Relaxed point defects in Cu2ZnSiTeS3 (P1)

Each is one defect in a periodic cell, named by the atoms that it adds and removes. Nearby atoms may have rearranged, and its site needn't be the most stable one. Unless it was free, the lattice is the bulk crystal's, which may come from another functional.

One interstitial Cu atom (Cu13S18Si6Te6Zn6, charge +1), loosely relaxed in r2SCAN+rVV10:
49
Lattice="2.7216 8.1204 5.2649 -2.7951 -8.1924 5.415 10.8352 0.0659 -0.076" pbc="T T T"
S 4.028 -1.381 1.182
S 9.51 -1.37 1.174
Te 1.428 1.376 1.265
Te 6.795 1.446 1.285
Zn 8.319 -0.059 2.661
Cu 10.778 2.891 2.703
Cu -0.124 -2.571 2.838
Cu 5.201 -2.54 2.757
Zn 2.874 -0.133 2.782
Cu 5.319 2.877 2.76
S 6.558 -1.088 3.881
S -1.116 -4.252 4.049
S 4.142 -4.118 4.006
S 4.12 1.395 4.012
S 9.627 1.356 3.958
S 6.72 4.177 3.99
S 12.152 4.2 3.957
S 1.291 -1.288 4.054
Cu 8.074 2.641 5.138
Si 5.415 -5.363 5.225
Cu 2.619 -2.851 5.201
Si 5.447 0.19 5.225
Cu 2.573 2.585 5.223
Si 5.507 5.514 5.196
Si 10.97 5.551 5.181
Si 0.206 -5.47 5.255
Si 0.103 0.056 5.252
Cu 7.419 -2.331 5.448
Cu 8.885 -4.11 6.096
S 1.371 -4.194 6.548
S 6.787 1.307 6.474
S 6.598 -4.129 6.572
Te 4.033 -1.284 6.631
Te 9.455 -1.314 6.602
S 1.309 1.246 6.565
Te 4.066 4.106 6.634
Te 9.494 4.173 6.617
Zn 5.559 2.553 7.997
Zn 10.943 2.599 8.017
Zn 0.112 -2.971 8.092
Cu 2.521 0.088 8.122
Cu 7.958 0.139 8.071
Zn 5.44 -2.774 8.164
S 4.067 1.298 9.3
S 9.377 1.434 9.311
S 1.399 -1.478 9.356
S 6.878 -1.418 9.356
Cu 5.321 -0.204 10.532
Cu 10.686 -0.143 10.453

One interstitial Zn atom (Cu12S18Si6Te6Zn7, charge +2), loosely relaxed in r2SCAN+rVV10:
49
Lattice="2.7216 8.1204 5.2649 -2.7951 -8.1924 5.415 10.8352 0.0659 -0.076" pbc="T T T"
S 4.041 -1.385 1.2
S 9.511 -1.38 1.171
Te 1.441 1.369 1.243
Te 6.781 1.451 1.283
Zn 8.311 -0.069 2.648
Cu 5.305 2.895 2.744
Cu 10.787 2.889 2.662
Cu -0.131 -2.595 2.831
Cu 5.228 -2.538 2.77
Zn 2.889 -0.151 2.794
S 6.581 -1.101 3.91
S 9.635 1.358 3.932
S 12.152 4.201 3.94
S -1.093 -4.288 4.048
S 4.139 -4.119 3.997
S 1.284 -1.301 4.037
S 4.119 1.399 3.996
S 6.705 4.174 3.995
Cu 8.084 2.643 5.12
Cu 8.121 7.974 5.125
Si 0.269 -5.53 5.223
Si 5.39 -5.387 5.201
Cu 2.608 -2.865 5.188
Si 0.12 0.067 5.213
Si 5.445 0.198 5.212
Cu 2.563 2.569 5.2
Si 5.518 5.514 5.217
Si 10.963 5.548 5.184
Cu 7.321 -2.234 5.64
Zn 8.956 -3.962 6.163
S 1.349 -4.196 6.531
S 6.793 1.316 6.453
S 6.555 -4.145 6.587
Te 4.022 -1.295 6.611
Te 9.484 -1.293 6.647
S 1.3 1.246 6.557
Te 4.046 4.097 6.615
Te 9.491 4.169 6.61
Zn 5.571 2.564 7.971
Zn 10.913 2.584 8.004
Cu 2.525 0.085 8.09
Cu 7.903 0.143 8.071
Zn 0.178 -2.963 8.169
Zn 5.398 -2.748 8.194
S 4.099 1.262 9.263
S 9.363 1.411 9.306
S 1.428 -1.453 9.377
S 6.873 -1.424 9.359
Cu 10.676 -0.151 10.451

One interstitial Zn atom (Cu12S18Si6Te6Zn7, charge +1, atomic moments summing to 0.6 μB), loosely relaxed in r2SCAN+rVV10:
49
Lattice="2.7216 8.1204 5.2649 -2.7951 -8.1924 5.415 10.8352 0.0659 -0.076" pbc="T T T"
S 4.045 -1.404 1.175
S 9.503 -1.375 1.191
Te 1.432 1.313 1.253
Te 6.775 1.412 1.268
Zn 8.325 -0.05 2.676
Cu 5.324 2.869 2.739
Cu 10.814 2.899 2.653
Cu 5.209 -2.543 2.775
Zn 2.895 -0.167 2.784
Cu -0.14 -2.563 2.87
S 6.569 -1.096 3.901
S 9.626 1.418 3.917
S -1.094 -4.291 4.048
S 4.117 -4.128 3.996
S 4.113 1.398 4.003
S 6.713 4.167 3.981
S 12.153 4.191 4.003
S 1.272 -1.247 4.062
Cu 8.071 2.647 5.129
Si 0.232 -5.536 5.247
Si 5.374 -5.385 5.206
Cu 2.6 -2.835 5.185
Si 0.119 0.166 5.234
Si 5.439 0.196 5.211
Cu 2.603 2.607 5.227
Si 5.509 5.509 5.188
Si 10.969 5.531 5.207
Cu 7.331 -2.263 5.606
Zn 9.041 -3.917 6.253
S 1.389 -4.221 6.515
S 6.779 1.312 6.46
S 6.561 -4.159 6.554
Te 4.031 -1.296 6.622
Te 9.49 -1.216 6.575
S 1.346 1.298 6.577
Te 4.059 4.132 6.639
Te 9.478 4.16 6.635
Zn 5.549 2.55 7.979
Zn 10.923 2.59 8.027
Zn 0.083 -2.999 8.064
Cu 2.511 0.069 8.109
Cu 7.923 0.13 8.061
Zn 5.437 -2.793 8.159
S 1.391 -1.51 9.326
S 4.081 1.258 9.275
S 9.356 1.411 9.311
S 6.888 -1.45 9.35
Cu 10.676 -0.185 10.435
Cu 5.323 -0.244 10.507

One interstitial Si atom (Cu12S18Si7Te6Zn6, charge +4), loosely relaxed in r2SCAN+rVV10:
49
Lattice="2.7216 8.1204 5.2649 -2.7951 -8.1924 5.415 10.8352 0.0659 -0.076" pbc="T T T"
Si 4.266 1.166 0.965
S 9.472 -1.323 1.111
S 3.892 -1.495 1.243
Te 6.943 1.436 1.317
Te 1.358 1.474 1.331
Cu 5.129 2.793 2.552
Cu -0.21 -2.516 2.77
Cu 5.236 -2.528 2.769
Cu 10.628 2.892 2.756
Zn 8.369 -0.297 2.867
Zn 2.756 -0.19 2.956
S 9.364 -3.918 3.923
S 6.595 4.091 3.88
S 6.605 -1.247 4.018
S 9.584 1.312 4
S 12.139 4.151 3.951
S 4.104 -4.062 4.064
S 1.176 -1.325 4.102
S 4.13 1.323 4.067
Cu 7.971 2.64 5.046
Si 5.402 5.421 5.123
Si 5.496 -5.257 5.192
Cu 7.865 -2.751 5.21
Cu 2.545 2.542 5.204
Si 10.971 5.499 5.167
Si -0.191 -5.072 5.271
Cu 2.596 -2.761 5.26
Si 5.488 0.099 5.297
Si 0.04 0.052 5.36
Cu 8.425 7.556 5.563
S 1.194 -4.01 6.543
S 6.785 1.321 6.499
Te 9.392 4.158 6.527
S 6.697 -4.141 6.569
S 1.318 1.242 6.613
Te 3.981 4.079 6.647
Te 9.353 -1.277 6.655
Te 4 -1.244 6.748
Zn 10.863 2.63 7.925
Zn 5.599 2.607 7.994
Zn 5.435 -2.874 8.085
Cu 7.902 0.179 8.128
Zn -0.01 -2.826 8.18
Cu 2.531 0.172 8.261
S 6.873 -1.491 9.325
S 9.363 1.471 9.293
S 1.371 -1.434 9.399
S 3.841 1.632 9.442
Cu 10.666 -0.03 10.462

One interstitial Si atom (Cu12S18Si7Te6Zn6, charge +2), loosely relaxed in r2SCAN+rVV10:
49
Lattice="2.7216 8.1204 5.2649 -2.7951 -8.1924 5.415 10.8352 0.0659 -0.076" pbc="T T T"
S 9.479 -1.292 1.164
S 4.097 -1.407 1.265
Te 6.799 1.471 1.309
Te 1.432 1.497 1.387
Cu -0.198 -2.629 2.743
Zn 2.787 -0.176 2.719
Zn 8.256 -0.095 2.727
Cu 5.326 2.987 2.735
Cu 5.299 -2.561 2.838
Cu 10.65 2.888 2.784
S 11.837 4.559 3.816
S 4.46 1.038 3.934
S 4.19 -4.172 3.984
S 1.242 -1.35 3.986
S 9.6 1.296 4.008
S 6.773 4.164 3.999
S -1.238 -4.167 4.056
S 6.823 -1.388 4.057
Si 3.432 2.985 4.25
Cu 2.687 -2.822 5.046
Cu 8.068 2.613 5.146
Cu 8.097 -2.918 5.237
Si 5.618 5.552 5.211
Si 10.781 5.789 5.21
Si 0.096 -5.345 5.288
Si 5.488 -5.35 5.282
Si 0.039 -0.064 5.266
Cu 1.311 2.852 5.285
Si 5.706 -0.092 5.354
S 1.422 -4.112 6.413
S 6.851 1.265 6.524
S 6.716 -4.148 6.562
Te 4.037 -1.364 6.637
S 1.304 1.119 6.578
Te 4.116 4.038 6.562
Te 9.511 4.151 6.587
Te 9.499 -1.368 6.698
Zn 0.289 -2.958 8.104
Zn 5.534 -2.846 8.094
Cu 2.603 0.06 8.147
Cu 8.003 0.113 8.114
Zn 5.585 2.454 8.063
Zn 10.962 2.566 8.056
S 3.952 1.405 9.335
S 9.406 1.423 9.343
S 1.462 -1.441 9.44
S 6.681 -1.248 9.378
Cu -0.073 -0.134 10.598
Cu 5.178 -0.053 10.594

One interstitial Si atom (Cu12S18Si7Te6Zn6, charge +3, atomic moments summing to 0.8 μB), loosely relaxed in r2SCAN+rVV10:
49
Lattice="2.7216 8.1204 5.2649 -2.7951 -8.1924 5.415 10.8352 0.0659 -0.076" pbc="T T T"
Si 4.287 1.176 0.969
S 9.465 -1.338 1.119
S 3.897 -1.513 1.25
Te 6.968 1.436 1.313
Te 1.291 1.478 1.305
Cu 5.156 2.806 2.562
Cu -0.22 -2.516 2.798
Cu 5.249 -2.541 2.769
Cu 10.624 2.906 2.762
Zn 8.357 -0.285 2.863
Zn 2.722 -0.145 2.89
S 9.365 -3.93 3.934
S 6.606 4.102 3.891
S 12.145 4.147 3.949
S 6.6 -1.239 4.024
S 9.572 1.319 4.004
S 4.12 -4.063 4.076
S 1.185 -1.304 4.095
S 4.126 1.319 4.059
Cu 7.966 2.63 5.069
Si 5.409 5.416 5.139
Si 5.513 -5.259 5.201
Cu 2.589 -2.766 5.247
Cu 7.874 -2.742 5.213
Cu 2.563 2.547 5.217
Si 10.976 5.491 5.162
Si -0.194 -5.102 5.278
Si 5.476 0.113 5.293
Si 0.04 0.06 5.353
Cu 8.436 7.533 5.57
S 1.194 -4.022 6.537
S 6.757 1.327 6.511
Te 9.407 4.146 6.532
S 6.693 -4.12 6.576
S 1.317 1.249 6.605
Te 3.995 -1.251 6.73
Te 9.368 -1.268 6.656
Te 3.98 4.093 6.663
Zn 10.868 2.619 7.938
Zn 5.589 2.63 8.012
Zn 5.428 -2.865 8.093
Cu 7.896 0.176 8.118
Zn -0.001 -2.833 8.175
Cu 2.534 0.161 8.24
S 6.88 -1.494 9.323
S 9.356 1.464 9.286
S 1.383 -1.443 9.4
S 3.833 1.631 9.416
Cu 10.653 -0.07 10.447

One interstitial Si atom (Cu12S18Si7Te6Zn6, charge +1, atomic moments summing to 0.7 μB), loosely relaxed in r2SCAN+rVV10:
49
Lattice="2.7216 8.1204 5.2649 -2.7951 -8.1924 5.415 10.8352 0.0659 -0.076" pbc="T T T"
S 9.452 -1.297 1.177
S 4.111 -1.36 1.299
Te 1.453 1.535 1.376
Te 6.731 1.578 1.39
Cu -0.196 -2.641 2.725
Zn 8.192 -0.091 2.711
Cu 5.19 3.332 2.709
Zn 2.818 -0.116 2.765
Cu 10.614 2.845 2.806
Cu 5.3 -2.528 2.864
S 11.81 4.544 3.812
S 4.578 1.002 3.896
S -1.262 -4.19 4.001
S 4.211 -4.195 3.974
S 1.219 -1.3 3.955
S 9.567 1.256 4.031
S 6.8 4.223 4.022
S 6.859 -1.431 4.099
Si 3.458 2.911 4.292
Cu 2.73 -2.744 4.93
Cu 1.334 2.621 5.025
Si 0.096 -5.338 5.225
Cu 8.057 2.61 5.153
Si 5.646 5.6 5.241
Si 10.778 5.746 5.221
Cu 2.731 8.055 5.225
Si 5.467 -5.37 5.308
Cu 8.139 -2.956 5.266
Si 0.003 -0.1 5.314
Cu 2.488 -8.127 5.366
Si 5.721 -0.112 5.354
S 1.399 -4.03 6.231
S 6.874 1.229 6.544
S 6.714 -4.165 6.574
Te 4.037 -1.373 6.63
S 1.218 1.119 6.615
Te 4.138 4.05 6.55
Te 9.457 4.169 6.608
Te 9.542 -1.461 6.759
Zn 5.592 2.449 8.048
Zn 10.875 2.577 8.04
Zn 5.558 -2.818 8.104
Cu 2.587 0.056 8.106
Cu 8.04 0.064 8.12
Zn 0.407 -3.104 8.206
S 3.956 1.383 9.304
S 6.687 -1.235 9.418
S 9.396 1.403 9.382
S 1.483 -1.418 9.461

S in place of one Cu atom (Cu11S19Si6Te6Zn6, charge +1), loosely relaxed in r2SCAN+rVV10:
48
Lattice="2.7216 8.1204 5.2649 -2.7951 -8.1924 5.415 10.8352 0.0659 -0.076" pbc="T T T"
Te 6.635 1.409 1.134
S 4.032 -1.461 1.198
S 9.498 -1.424 1.188
Te 1.332 1.376 1.398
Cu 5.225 -2.595 2.746
Zn 8.205 -0.291 2.706
Zn 2.851 -0.242 2.74
Cu 5.25 2.809 2.743
Cu -0.152 -2.651 2.847
Cu 10.669 2.867 2.776
S 9.51 1.246 3.906
S 6.611 -1.313 4.019
S 4.169 1.235 4.004
S 1.353 4.014 4.039
S 6.668 4.122 3.958
S -1.393 -4.112 4.135
S 4.133 -4.069 4.097
S 1.254 -1.338 4.065
Cu 8.031 2.587 5.075
Cu 7.873 -2.825 5.245
Cu 2.638 2.466 5.183
Si 11.025 5.419 5.186
Si 5.504 5.495 5.221
Si 5.472 -5.306 5.252
Cu 2.571 -2.809 5.296
Si 0.025 -0.008 5.253
Si 5.489 0.071 5.262
Si -0.144 -5.248 5.477
S 1.264 1.227 6.513
S 6.818 1.247 6.462
S 6.646 -4.18 6.627
S 1.263 -4.136 6.634
Te 9.424 -1.333 6.627
Te 4.048 4.054 6.606
Te 9.466 4.089 6.574
Te 4.029 -1.276 6.757
Zn 5.726 2.648 7.924
Zn 10.914 2.568 8.007
Cu 8.003 0.121 8.103
Zn 0.058 -2.886 8.198
Zn 5.477 -2.851 8.182
Cu 2.449 0.165 8.16
S 3.661 1.778 9.198
S 7.024 -1.576 9.338
S 9.361 1.427 9.348
S 1.403 -1.448 9.417
S 5.364 0.571 9.802
Cu 10.675 -0.133 10.513

S in place of one Zn atom (Cu12S19Si6Te6Zn5, charge +2), loosely relaxed in r2SCAN+rVV10:
48
Lattice="2.7216 8.1204 5.2649 -2.7951 -8.1924 5.415 10.8352 0.0659 -0.076" pbc="T T T"
S 4.084 -1.373 1.236
S 9.395 -1.364 1.189
Te 6.73 1.45 1.323
Te 1.363 1.523 1.397
Zn 2.85 -0.102 2.749
Zn 8.202 -0.12 2.738
Cu 5.202 2.947 2.715
Cu -0.199 -2.601 2.773
Cu 5.187 -2.521 2.843
Cu 10.584 2.921 2.816
S -1.335 -4.168 4.009
S 4.183 -4.186 4.018
S 1.215 -1.275 3.995
S 4.166 1.33 4.044
S 9.524 1.284 4.047
S 6.634 4.217 3.963
S 11.968 4.172 4.048
S 6.674 -1.296 4.069
Cu 2.673 -2.792 5.009
Si -0.04 -5.457 5.145
Cu 7.935 2.642 5.128
Cu 7.978 -2.863 5.213
Cu 2.522 2.604 5.17
Si 10.845 5.523 5.214
Si 5.498 5.592 5.227
Cu 13.451 8.146 5.2
Si 5.441 -5.375 5.323
Si 0.081 0.035 5.285
Si 5.482 0.072 5.262
S 1.423 -4.235 6.234
S 6.812 1.208 6.526
S 6.676 -4.156 6.578
Te 3.977 -1.337 6.644
S 1.292 1.25 6.564
Te 4.053 4.114 6.603
Te 9.335 4.142 6.621
Te 9.505 -1.446 6.694
S 0.498 -3.023 7.646
Zn 5.556 2.549 7.972
Zn 10.842 2.576 7.982
Zn 5.462 -2.854 8.1
Cu 2.511 0.092 8.136
Cu 7.978 0.055 8.115
S 3.978 1.369 9.291
S 6.781 -1.425 9.371
S 9.349 1.407 9.365
S 1.436 -1.213 9.597
Cu 5.255 -0.131 10.524

S in place of one Zn atom (Cu12S19Si6Te6Zn5, charge +1, atomic moments summing to 0.8 μB), loosely relaxed in r2SCAN+rVV10:
48
Lattice="2.7216 8.1204 5.2649 -2.7951 -8.1924 5.415 10.8352 0.0659 -0.076" pbc="T T T"
Cu 10.715 0.021 -0.018
S 9.383 -1.377 1.209
S 4.073 -1.376 1.258
Te 6.736 1.452 1.327
Te 1.357 1.542 1.42
Zn 2.846 -0.091 2.749
Zn 8.195 -0.122 2.74
Cu 5.206 2.98 2.684
Cu -0.208 -2.611 2.795
Cu 5.221 -2.515 2.845
Cu 10.561 2.934 2.838
S -1.346 -4.186 4.021
S 4.197 -4.2 3.991
S 1.214 -1.273 3.999
S 4.175 1.343 4.035
S 9.518 1.284 4.048
S 6.619 4.227 3.972
S 11.982 4.216 4.014
S 6.678 -1.291 4.084
Cu 2.706 -2.782 4.972
Cu 7.933 2.655 5.131
Si -0.047 -5.482 5.15
Cu 7.992 -2.851 5.236
Cu 2.515 2.621 5.165
Si 10.852 5.507 5.208
Si 5.476 5.615 5.236
Si 5.441 -5.379 5.309
Si 0.074 0.035 5.291
Si 5.474 0.079 5.261
S 1.436 -4.248 6.166
S 6.806 1.212 6.524
S 6.666 -4.156 6.571
Te 3.97 -1.334 6.635
S 1.295 1.251 6.556
Te 4.044 4.112 6.608
Te 9.354 4.139 6.628
Te 9.543 -1.456 6.712
S 0.603 -3.015 7.602
Zn 5.54 2.544 7.975
Zn 10.837 2.56 7.976
Zn 5.449 -2.854 8.097
Cu 7.965 0.045 8.111
Cu 2.497 0.075 8.135
S 3.968 1.353 9.288
S 6.768 -1.431 9.378
S 9.35 1.385 9.368
S 1.412 -1.223 9.607
Cu 5.25 -0.146 10.538

S in place of one Si atom (Cu12S19Si5Te6Zn6, charge +2), loosely relaxed in r2SCAN+rVV10:
48
Lattice="2.7216 8.1204 5.2649 -2.7951 -8.1924 5.415 10.8352 0.0659 -0.076" pbc="T T T"
S 9.445 -1.378 1.159
Te 1.323 1.291 1.247
Te 6.791 1.433 1.291
S 4.194 -1.374 1.378
Cu 10.687 2.795 2.649
Zn 8.245 -0.128 2.73
Cu 5.285 2.829 2.745
Cu -0.176 -2.576 2.811
Zn 2.792 -0.128 2.792
Cu 5.342 -2.549 2.918
S 6.828 3.915 3.872
S 12.01 4.126 3.928
S 4.192 1.252 4.026
S 9.582 1.3 3.983
S -1.247 -4.145 4.08
S 4.082 -4.086 4.082
S 1.257 -1.303 4.089
S 6.758 -1.262 4.157
Cu 8.041 2.558 5.13
Cu 2.719 2.686 5.114
Cu 8.067 -2.808 5.215
Si 10.893 5.536 5.173
Si 0.015 -5.459 5.28
Si 5.43 -5.283 5.282
Cu 2.553 -2.835 5.266
Si 0.148 0.131 5.26
Si 5.472 0.06 5.34
S 5.775 5.602 5.304
S 1.274 -4.256 6.544
S 6.747 -4.139 6.535
S 1.372 1.419 6.459
S 6.718 1.316 6.552
Te 9.426 4.14 6.601
Te 4.107 4.229 6.581
Te 3.979 -1.336 6.744
Te 9.542 -1.179 6.734
Cu 2.343 0.131 8.049
Zn 10.922 2.622 8.007
Zn 0.031 -3.247 8.147
Zn 5.492 -2.93 8.084
Cu 7.887 0.156 8.094
Zn 5.472 2.569 8.074
S 0.689 -1.17 8.772
S 6.801 -1.441 9.345
S 3.888 1.317 9.3
S 9.29 1.505 9.308
Cu 10.539 -0.112 10.381
Cu 5.243 -0.166 10.54

S in place of one Si atom (Cu12S19Si5Te6Zn6, charge +1, atomic moments summing to 0.8 μB), loosely relaxed in r2SCAN+rVV10:
48
Lattice="2.7216 8.1204 5.2649 -2.7951 -8.1924 5.415 10.8352 0.0659 -0.076" pbc="T T T"
S 9.423 -1.369 1.18
Te 1.33 1.351 1.292
Te 6.785 1.418 1.268
S 4.171 -1.349 1.419
Zn 8.252 -0.093 2.746
Cu 5.254 2.828 2.694
Cu 10.711 2.884 2.683
Cu -0.186 -2.588 2.814
Zn 2.773 -0.098 2.83
Cu 5.316 -2.585 2.903
S 6.86 3.839 3.796
S 12.076 4.201 3.926
S -1.262 -4.195 4.031
S 4.165 1.297 4.043
S 9.625 1.325 3.964
S 4.094 -4.104 4.087
S 1.248 -1.319 4.094
S 6.691 -1.232 4.067
Cu 8.026 -2.833 5.109
Cu 8.045 2.534 5.114
Cu 2.649 2.678 5.16
Si 10.898 5.538 5.169
Si 0.015 -5.427 5.296
Si 5.451 -5.317 5.265
Cu 2.555 -2.847 5.274
Si 0.088 0.061 5.288
Si 5.461 0.071 5.303
S 5.791 5.623 5.35
S 6.757 -4.14 6.488
S 1.354 1.333 6.484
S 6.712 1.301 6.538
S 1.234 -4.201 6.568
Te 9.394 -1.253 6.58
Te 9.43 4.122 6.587
Te 4.107 4.227 6.592
Te 3.998 -1.338 6.733
Zn 10.908 2.561 7.984
Zn 5.494 -2.965 8.066
Zn -0.018 -2.932 8.066
Cu 2.399 0.123 8.099
Cu 7.883 0.111 8.089
Zn 5.492 2.579 8.059
S 1.038 -1.249 9.127
S 6.78 -1.456 9.348
S 3.921 1.364 9.321
S 9.296 1.446 9.289
Cu 10.557 -0.117 10.429
Cu 5.223 -0.183 10.543

Te in place of one Cu atom (Cu11S18Si6Te7Zn6, charge +3), loosely relaxed in r2SCAN+rVV10:
48
Lattice="2.7216 8.1204 5.2649 -2.7951 -8.1924 5.415 10.8352 0.0659 -0.076" pbc="T T T"
S 9.498 -1.371 1.163
S 3.959 -1.481 1.266
Te 1.341 1.419 1.325
Te 6.717 1.43 1.258
Zn 8.22 -0.221 2.721
Cu 5.188 2.856 2.748
Cu 5.219 -2.54 2.779
Zn 2.789 -0.153 2.753
Cu 10.722 2.838 2.797
Cu -0.186 -2.555 2.877
S 9.537 1.291 3.942
S 6.635 -1.288 4.034
S 4.161 1.267 4.022
S 6.632 4.095 3.994
S 4.137 -4.073 4.101
S 9.427 -3.969 4.057
S 1.257 -1.301 4.107
S 1.435 3.955 4.058
Cu 8.069 2.633 5.083
Si 5.468 -5.349 5.235
Si 5.498 0.086 5.246
Cu 2.678 2.459 5.249
Si 5.464 5.505 5.205
Cu 2.589 -2.794 5.284
Cu 7.89 -2.79 5.268
Si 0.04 0.046 5.291
Si 11.124 5.331 5.261
Si -0.1 -5.2 5.39
S 6.775 1.347 6.434
S 6.69 -4.234 6.57
S 1.254 -4.084 6.622
S 1.268 1.259 6.559
Te 4 4.147 6.631
Te 9.466 4.128 6.604
Te 9.381 -1.259 6.657
Te 4.044 -1.253 6.783
Zn 5.609 2.715 7.944
Zn 5.375 -3.059 8.029
Cu 7.767 0.154 8.131
Zn 10.922 2.601 8.05
Zn 0.03 -2.865 8.178
Cu 2.412 0.156 8.171
S 7.189 -1.887 9.11
S 3.687 1.758 9.185
S 9.327 1.381 9.307
S 1.401 -1.445 9.393
Te 5.551 -0.013 9.717
Cu 10.689 -0.107 10.472

Te in place of one Cu atom (Cu11S18Si6Te7Zn6, charge +1), loosely relaxed in r2SCAN+rVV10:
48
Lattice="2.7216 8.1204 5.2649 -2.7951 -8.1924 5.415 10.8352 0.0659 -0.076" pbc="T T T"
S 9.526 -1.421 1.128
Te 1.348 1.406 1.284
Te 6.846 1.488 1.325
S 3.9 -1.718 1.465
Zn 8.285 -0.261 2.683
Cu 10.722 2.851 2.728
Cu -0.192 -2.618 2.837
Zn 2.743 -0.149 2.789
Cu 5.267 2.88 2.764
Cu 5.396 -2.703 2.859
S 9.563 1.266 3.915
S 9.363 -3.946 4.029
S 6.669 -1.265 4.024
S 4.183 1.26 3.967
S 1.408 4 3.987
S 6.708 4.164 3.966
S 4.151 -4.123 4.112
S 1.222 -1.335 4.073
Cu 8.038 2.57 5.079
Si 11.069 5.429 5.108
Si 5.528 -5.338 5.24
Si 5.483 0.081 5.237
Cu 2.629 2.448 5.164
Si 5.468 5.433 5.188
Te 1.903 -7.876 5.332
Si -0.127 -5.193 5.307
Cu 2.578 -2.812 5.259
Cu 7.864 -2.779 5.276
Si 0.022 0.002 5.274
S 1.281 1.218 6.518
S 6.799 1.254 6.475
Te 9.503 4.095 6.507
S 1.288 -4.167 6.556
S 6.679 -4.174 6.615
Te 3.983 4.062 6.581
Te 4.044 -1.303 6.695
Te 9.43 -1.307 6.662
Zn 5.727 2.715 7.856
Zn 10.937 2.602 7.972
Zn 0.101 -2.915 8.118
Cu 2.499 0.115 8.126
Cu 7.948 0.132 8.108
Zn 5.535 -2.82 8.152
S 3.67 1.901 8.98
S 7.031 -1.549 9.342
S 9.385 1.43 9.293
S 1.437 -1.452 9.388
Cu 10.678 -0.135 10.458

Te in place of one Cu atom (Cu11S18Si6Te7Zn6, charge +2, atomic moments summing to 0.8 μB), loosely relaxed in r2SCAN+rVV10:
48
Lattice="2.7216 8.1204 5.2649 -2.7951 -8.1924 5.415 10.8352 0.0659 -0.076" pbc="T T T"
S 9.496 -1.389 1.172
S 3.969 -1.48 1.287
Te 1.337 1.413 1.335
Te 6.708 1.424 1.254
Zn 8.215 -0.23 2.713
Cu 5.221 -2.577 2.799
Zn 2.785 -0.169 2.755
Cu 5.188 2.854 2.756
Cu 10.713 2.852 2.779
Cu -0.18 -2.584 2.88
S 9.543 1.276 3.918
S 6.631 -1.292 4.034
S 4.159 1.25 4.01
S 6.627 4.122 3.985
S 4.13 -4.086 4.119
S 9.418 -3.975 4.072
S 1.254 -1.307 4.107
S 1.418 3.953 4.058
Cu 8.07 2.634 5.04
Si 5.506 0.1 5.239
Cu 2.679 2.453 5.235
Si 5.464 5.51 5.242
Si 5.469 -5.346 5.257
Cu 2.581 -2.799 5.296
Cu 7.891 -2.777 5.275
Si 0.04 0.045 5.281
Si 11.112 5.329 5.255
Si -0.111 -5.216 5.4
S 6.785 1.361 6.405
S 1.268 1.259 6.547
S 6.689 -4.216 6.58
S 1.245 -4.1 6.628
Te 3.995 4.113 6.632
Te 9.45 4.116 6.595
Te 9.387 -1.243 6.656
Te 4.053 -1.242 6.777
Zn 5.62 2.703 7.944
Zn 10.925 2.603 8.043
Zn 5.396 -3.032 8.065
Cu 7.813 0.21 8.122
Zn 0.019 -2.869 8.182
Cu 2.399 0.15 8.17
S 7.21 -1.873 9.106
S 3.66 1.769 9.174
S 9.345 1.399 9.328
S 1.397 -1.453 9.404
Te 5.566 0.042 9.663
Cu 10.685 -0.122 10.488

Te in place of one Zn atom (Cu12S18Si6Te7Zn5, charge +2), loosely relaxed in r2SCAN+rVV10:
48
Lattice="2.7216 8.1204 5.2649 -2.7951 -8.1924 5.415 10.8352 0.0659 -0.076" pbc="T T T"
S 4.072 -1.345 1.25
S 9.435 -1.329 1.169
Te 6.758 1.467 1.326
Te 1.418 1.573 1.374
Zn 8.207 -0.121 2.717
Cu 5.219 2.966 2.743
Cu -0.202 -2.59 2.777
Cu 5.21 -2.496 2.846
Zn 2.835 -0.083 2.756
Cu 10.476 2.863 2.754
S -1.319 -4.165 3.991
S 4.176 -4.19 3.957
S 1.215 -1.269 3.981
S 4.192 1.321 4.035
S 9.518 1.263 4.047
S 6.669 4.235 3.967
S 6.698 -1.299 4.06
S 11.811 4.099 4.121
Cu 2.707 -2.75 4.959
Si 0.036 -5.414 5.115
Cu 7.97 2.671 5.107
Cu 8.035 -2.852 5.206
Cu 2.551 2.555 5.215
Cu 7.971 -8.109 5.329
Si 5.429 -5.35 5.286
Si 0.073 0.012 5.29
Si 5.519 0.07 5.251
Si 5.539 5.578 5.274
Si 10.799 5.632 5.251
S 1.515 -4.242 6.126
S 6.675 -4.131 6.534
S 6.812 1.257 6.491
Te 4.001 -1.339 6.614
S 1.279 1.23 6.569
Te 4.04 4.118 6.609
Te 9.361 4.173 6.621
Te 9.458 -1.396 6.709
Zn 5.53 2.514 7.964
Zn 10.85 2.589 7.969
Zn 5.487 -2.837 8.077
Cu 2.492 0.034 8.092
Cu 7.962 0.109 8.088
Te 0.318 -3.442 8.22
S 3.943 1.331 9.235
S 9.349 1.426 9.345
S 6.754 -1.368 9.365
S 1.416 -1.275 9.547
Cu 5.237 -0.094 10.535
